Relaxed surfaces of NaSrGe2O6 (Fm-3m)

Miller indices refer to the conventional cell with roughly a = 7.5 Å. A slab's termination, or an adsorbate's site, needn't be the most stable one. Unless it was free, the lattice is the bulk crystal's, which may come from another functional.

A (211) slab (14 Ge, 7 Na, 42 O and 7 Sr atoms, net moment 7 μB), relaxed in r2SCAN+rVV10:
70
Lattice="5.3087 0 0 0 13.0035 0 0 0 26.1274" pbc="T T F"
O 2.708 8.895 7.328
O 3.248 2.334 7.502
Na 2.802 0.201 8.232
Sr 2.772 6.708 8.37
O 0.497 0.03 8.687
Ge 2.709 3.377 8.72
O 0.161 6.715 8.67
Ge 2.679 9.856 8.709
O 1.263 4.356 8.782
O 3.8 11.195 9.005
O 3.964 4.51 9.232
O 1.14 10.461 9.323
Sr 5.292 2.147 9.944
Ge 0 11.797 9.939
Ge 0.103 5.415 9.988
O 3.058 8.688 10.048
O 2.501 2.224 10.068
Na 0.07 8.602 10.214
O 1.511 6.551 10.594
O 4.016 0.106 10.687
O 1.366 12.92 10.783
O 4.124 6.464 10.933
O 0.355 4.269 11.399
Ge 2.674 1.083 11.549
O 5.141 10.822 11.499
Na 2.751 4.423 11.626
Ge 2.784 7.609 11.571
Sr 2.668 10.864 11.605
O 3.982 2.272 12.193
O 1.391 8.732 12.209
O 1.279 1.993 12.402
O 4.059 8.597 12.52
Ge 0.068 3.248 13.025
O 2.854 0 13.064
Na 5.308 0 13.064
Sr 0.112 6.502 13.064
O 2.561 6.502 13.064
Ge 0.068 9.756 13.102
O 4.059 4.406 13.608
O 1.279 11.01 13.726
O 1.391 4.271 13.919
O 3.982 10.731 13.934
Sr 2.668 2.14 14.522
Na 2.751 8.581 14.501
O 5.141 2.182 14.628
Ge 2.784 5.394 14.556
Ge 2.674 11.921 14.578
O 0.355 8.735 14.728
O 4.124 6.54 15.194
O 1.366 0.083 15.345
O 4.016 12.898 15.441
O 1.511 6.453 15.534
Na 0.07 4.401 15.913
O 3.058 4.316 16.079
Ge 0.103 7.589 16.139
O 2.501 10.779 16.059
Ge 0 1.207 16.189
Sr 5.292 10.857 16.184
O 1.14 2.542 16.804
O 3.964 8.493 16.895
O 3.8 1.809 17.123
O 1.263 8.648 17.345
Ge 2.679 3.147 17.418
Ge 2.709 9.627 17.407
O 0.497 12.974 17.44
O 0.161 6.289 17.457
Sr 2.772 6.296 17.757
Na 2.802 12.803 17.895
O 3.248 10.67 18.626
O 2.708 4.108 18.799

A (211) slab (14 Ge, 7 Na, 42 O and 7 Sr atoms, net moment 6.9 μB), relaxed in r2SCAN+rVV10 with the first 30 atoms held:
70
Lattice="5.3087 0 0 0 13.0035 0 0 0 25.3611" pbc="T T F"
Ge 0 1.084 10.765
Na 0 4.335 10.765
O 2.654 4.335 10.765
Ge 0 7.585 10.765
Sr 0 10.836 10.765
O 2.654 10.836 10.765
O 1.327 2.167 11.531
O 3.982 2.167 11.531
O 1.327 8.669 11.531
O 3.982 8.669 11.531
O 0 0 12.297
Na 2.654 0 12.297
Ge 2.654 3.251 12.297
O 0 6.502 12.297
Sr 2.654 6.502 12.297
Ge 2.654 9.753 12.297
O 1.327 4.335 13.064
O 3.982 4.335 13.064
O 1.327 10.836 13.064
O 3.982 10.836 13.064
Sr 0 2.167 13.83
O 2.654 2.167 13.83
Ge 0 5.418 13.83
Na 0 8.669 13.83
O 2.654 8.669 13.83
Ge 0 11.92 13.83
O 1.327 0 14.596
O 3.982 0 14.596
O 1.327 6.502 14.596
O 3.982 6.502 14.596
O 2.654 0.145 7.833
Sr 0 6.49 7.791
O 2.654 6.623 7.79
Ge 0 3.332 7.878
Ge 0 9.897 7.865
Na 0 12.936 7.952
O 1.364 4.321 8.333
O 3.945 4.321 8.333
O 1.35 10.873 8.367
O 3.959 10.873 8.367
O 0 2.008 9.038
O 0 8.583 9.063
Ge 2.654 5.513 9.231
Ge 2.654 11.949 9.24
Sr 2.654 2.169 9.359
Na 2.654 8.62 9.395
O 1.277 6.473 10.001
O 4.032 6.473 10.001
O 1.315 12.997 10.016
O 3.994 12.997 10.016
Na 2.654 4.313 15.212
Sr 2.654 10.873 15.247
Ge 2.654 7.555 15.316
Ge 2.654 1.128 15.38
O 0 4.397 15.408
O 0 10.98 15.534
O 1.315 2.119 16.226
O 3.994 2.119 16.226
O 1.364 8.635 16.306
O 3.944 8.635 16.306
Ge 0 9.642 16.626
Na 0 0.084 16.726
Ge 0 3.185 16.707
O 2.654 6.418 16.765
O 2.654 12.878 16.756
Sr 0 6.344 16.96
O 0.778 4.176 18.06
O 4.531 4.176 18.06
O 0.694 10.514 18.228
O 4.615 10.514 18.228

A (311) slab (10 Ge, 5 Na, 30 O and 5 Sr atoms, net moment 2.9 μB), relaxed in r2SCAN+rVV10 with the first 20 atoms held:
50
Lattice="5.3087 0 0 -2.6543 8.8034 0 0 0 26.1522" pbc="T T F"
O 0 0.8 11.095
Na 2.654 0.8 11.095
O -1.327 5.202 11.095
O 1.327 5.202 11.095
Ge 0 6.403 11.661
Sr 0 3.201 12.227
O 2.654 3.201 12.227
O -1.327 7.603 12.227
O 1.327 7.603 12.227
Ge 0 0 12.793
O 1.327 1.2 13.359
O 3.982 1.2 13.359
O 0 5.602 13.359
Na 2.654 5.602 13.359
Ge 2.654 2.401 13.925
O 1.327 3.601 14.491
O 3.982 3.601 14.491
Sr 0 8.003 14.491
O 2.654 8.003 14.491
Ge 0 4.802 15.057
O 0.108 7.382 6.895
O -0.012 6.067 6.984
Sr 2.732 2.775 7.724
O 0.097 2.563 7.784
Ge -0.102 8.261 8.538
O 0.975 0.144 8.566
O 3.765 0.648 8.659
O 2.609 4.812 8.882
Na 0.05 4.742 9.018
Ge 0.026 1.651 9.383
O 0.032 7.065 9.783
O 1.519 2.593 9.942
O 4.11 2.889 9.969
Sr 2.638 7.08 10.06
Ge 2.678 4.005 10.532
Na -0.036 1.73 15.075
O -1.253 5.989 15.708
O 2.969 1.734 15.767
O 1.337 5.865 15.767
Ge 2.453 7.281 16.216
O 0.913 0.442 16.824
Sr 2.717 4.08 16.754
O 0.835 8.115 16.87
O 0.014 3.551 16.965
Ge 2.761 0.892 17.309
Ge 0.264 1.947 17.719
Na -0.054 6.27 17.794
O 2.97 6.58 17.755
O 4.125 1.403 18.444
O 1.844 2.103 18.432

A (110) slab (8 Ge, 4 Na, 24 O and 4 Sr atoms, net moment 4 μB), relaxed in r2SCAN+rVV10:
40
Lattice="5.3087 0 0 0 7.5076 0 0 0 26.0173" pbc="T T F"
O 1.28 1.865 7.851
O 4.029 1.865 7.851
O 2.654 4.31 8.264
O 2.654 7.303 8.84
Sr 0 3.732 8.891
Ge 2.654 1.598 8.965
Na 0 0.104 9.108
Ge 2.654 5.633 9.31
O 1.343 1.922 10.227
O 3.966 1.922 10.227
O 1.25 5.554 10.339
O 4.058 5.554 10.339
O 0 0.005 11.585
Ge 0 1.863 11.67
O 0 3.703 11.666
Ge 0 5.595 11.727
Na 2.654 3.678 11.822
Sr 2.654 7.5 11.794
O 1.338 1.857 12.984
O 3.97 1.857 12.984
O 1.316 5.611 13.033
O 3.993 5.611 13.033
Sr 0 3.746 14.224
Na 0 7.431 14.196
Ge 2.654 1.841 14.291
Ge 2.654 5.617 14.347
O 2.654 3.759 14.433
O 2.654 7.457 14.351
O 1.404 1.8 15.678
O 3.905 1.8 15.678
O 1.311 5.675 15.791
O 3.997 5.675 15.791
Ge 0 1.879 16.707
Na 2.654 3.858 16.909
Ge 0 5.352 17.052
Sr 2.654 7.486 17.126
O 0 3.549 17.177
O 0 0.556 17.754
O 1.374 5.618 18.167
O 3.934 5.618 18.167

A (221) slab (18 Ge, 9 Na, 54 O and 9 Sr atoms, net moment 8.9 μB), relaxed in r2SCAN+rVV10 with the first 36 atoms held:
90
Lattice="5.3087 0 0 0 15.926 0 0 0 26.6614" pbc="T T F"
Ge 2.654 1.77 11.454
O 1.327 5.751 11.454
O 3.982 5.751 11.454
Ge 0 9.733 11.454
O 1.327 13.714 11.454
O 3.982 13.714 11.454
Na 0 0 12.079
O 2.654 0 12.079
O 0 7.963 12.079
Sr 2.654 7.963 12.079
O 1.327 2.212 12.705
O 3.982 2.212 12.705
Ge 0 6.193 12.705
O 1.327 10.175 12.705
O 3.982 10.175 12.705
Ge 2.654 14.156 12.705
O 0 4.424 13.331
Na 2.654 4.424 13.331
Sr 0 12.387 13.331
O 2.654 12.387 13.331
Ge 0 2.654 13.956
O 1.327 6.636 13.956
O 3.982 6.636 13.956
Ge 2.654 10.617 13.956
O 1.327 14.599 13.956
O 3.982 14.599 13.956
O 0 0.885 14.582
Sr 2.654 0.885 14.582
Na 0 8.848 14.582
O 2.654 8.848 14.582
O 1.327 3.097 15.208
O 3.982 3.097 15.208
Ge 2.654 7.078 15.208
O 1.327 11.06 15.208
O 3.982 11.06 15.208
Ge 0 15.041 15.208
O 2.885 11.263 6.817
Sr 0.139 10.888 7.103
O 1.157 8.718 7.388
O 3.725 0.624 7.977
O 0.819 1.796 8.047
Na 2.751 2.898 8.242
Ge 2.776 11.707 8.462
Na 4.975 6.77 8.631
O 1.314 12.596 8.84
O 3.783 4.831 8.94
Ge 1.871 8.733 8.935
O 4.081 12.781 8.871
O 1.342 5.065 8.965
Ge 5.217 0.703 9.069
O 2.861 10.175 9.42
O 0.108 14.897 9.388
O 2.785 7.408 9.63
Sr 2.647 14.91 9.59
O 0.355 9.057 9.844
O 1.33 1.195 10.215
O 3.981 1.404 10.161
Ge 2.638 5.44 10.18
Ge 0.017 13.156 10.235
Sr 5.301 3.624 10.718
O 2.59 3.51 10.831
O 5.256 11.451 10.873
Na 2.657 11.594 11.25
Na 2.657 13.18 15.411
O 2.59 5.338 15.831
O 5.256 13.322 15.788
Sr 5.301 5.223 15.943
O 1.33 7.652 16.447
Ge 0.017 11.618 16.427
Ge 2.638 3.408 16.481
O 3.981 7.444 16.5
O 0.355 15.717 16.817
O 2.785 1.44 17.031
Sr 2.647 9.863 17.071
O 2.861 14.599 17.241
O 0.108 9.876 17.273
Ge 5.217 8.145 17.592
Ge 1.871 0.115 17.726
O 1.342 3.782 17.696
O 3.783 4.016 17.721
O 4.081 11.993 17.791
O 1.314 12.177 17.822
Na 4.975 2.078 18.031
Ge 2.776 13.067 18.199
Na 2.751 5.95 18.419
O 0.819 7.052 18.614
O 3.725 8.224 18.685
O 1.157 0.129 19.274
Sr 0.139 13.886 19.559
O 2.885 13.511 19.845
